Relaxed surfaces of NbWS4 (Pmmn)

Miller indices refer to the conventional cell with roughly a = 12.2 Å, b = 3.3 Å, c = 5.7 Å. A slab's termination, or an adsorbate's site, needn't be the most stable one. Unless it was free, the lattice is the bulk crystal's, which may come from another functional.

A (100) slab (2 Nb, 8 S and 2 W atoms), relaxed in r2SCAN+D4:
12
Lattice="3.2629 0 0 0 5.6592 0 0 0 24.0784" pbc="T T F"
S 2.447 2.382 7.427
S 0.816 5.148 7.386
Nb 2.447 0.429 8.952
W 0.816 3.32 8.955
S 2.447 2.381 10.477
S 0.816 5.149 10.515
S 2.447 0.51 13.564
S 0.816 3.278 13.601
W 2.447 2.339 15.123
Nb 0.816 5.23 15.126
S 2.447 0.512 16.693
S 0.816 3.277 16.652
